Relaxed crystal structures

Cs2VSe3 (Cmcm), relaxed in r2SCAN+rVV10:
{"group": "Cmcm", "cell": {"a": 12.611, "b": 9.405, "c": 6.794}, "sites": [["Cs", "8g", 0.1555, 0.1662, 0.25], ["V", "4c", 0, 0.5852, 0.25], ["Se", "4c", 0, 0.8297, 0.25], ["Se", "8e", 0.372, 0, 0]]}

CaVO2 (R-3m), relaxed in r2SCAN+rVV10:
{"group": "R-3m", "cell": {"a": 3.203, "c": 15.308}, "sites": [["Ca", "3a", 0, 0, 0], ["V", "3b", 0, 0, 0.5], ["O", "6c", 0, 0, 0.2414]]}

Rb2VO3 (Cmcm), relaxed in r2SCAN+rVV10:
{"group": "Cmcm", "cell": {"a": 10.27, "b": 7.231, "c": 5.397}, "sites": [["Rb", "8g", 0.1634, 0.1533, 0.25], ["V", "4c", 0, 0.5874, 0.25], ["O", "4c", 0, 0.8241, 0.25], ["O", "8e", 0.3809, 0, 0]]}

Rb2VO3 (Cmce), relaxed in r2SCAN+rVV10:
{"group": "Cmce", "cell": {"a": 5.847, "b": 11.905, "c": 13.077}, "sites": [["Rb", "8f", 0, 0.1307, 0.4185], ["Rb", "8f", 0, 0.4383, 0.3625], ["V", "8f", 0, 0.758, 0.3345], ["O", "8e", 0.25, 0.7289, 0.25], ["O", "8f", 0, 0.8993, 0.362], ["O", "8f", 0, 0.6655, 0.4361]]}

Rb2TiO3 (Cmce), no spin, relaxed in r2SCAN+rVV10:
{"group": "Cmce", "cell": {"a": 5.968, "b": 11.83, "c": 13.235}, "sites": [["Rb", "8f", 0, 0.1298, 0.4266], ["Rb", "8f", 0, 0.4428, 0.3623], ["Ti", "8f", 0, 0.7527, 0.3304], ["O", "8e", 0.25, 0.7182, 0.25], ["O", "8f", 0, 0.8982, 0.3602], ["O", "8f", 0, 0.6684, 0.4404]]}

Rb2TiO3 (Cmcm), no spin, relaxed in r2SCAN+rVV10:
{"group": "Cmcm", "cell": {"a": 10.409, "b": 7.241, "c": 5.461}, "sites": [["Rb", "8g", 0.1616, 0.1494, 0.25], ["Ti", "4c", 0, 0.5815, 0.25], ["O", "4c", 0, 0.8251, 0.25], ["O", "8e", 0.3788, 0, 0]]}
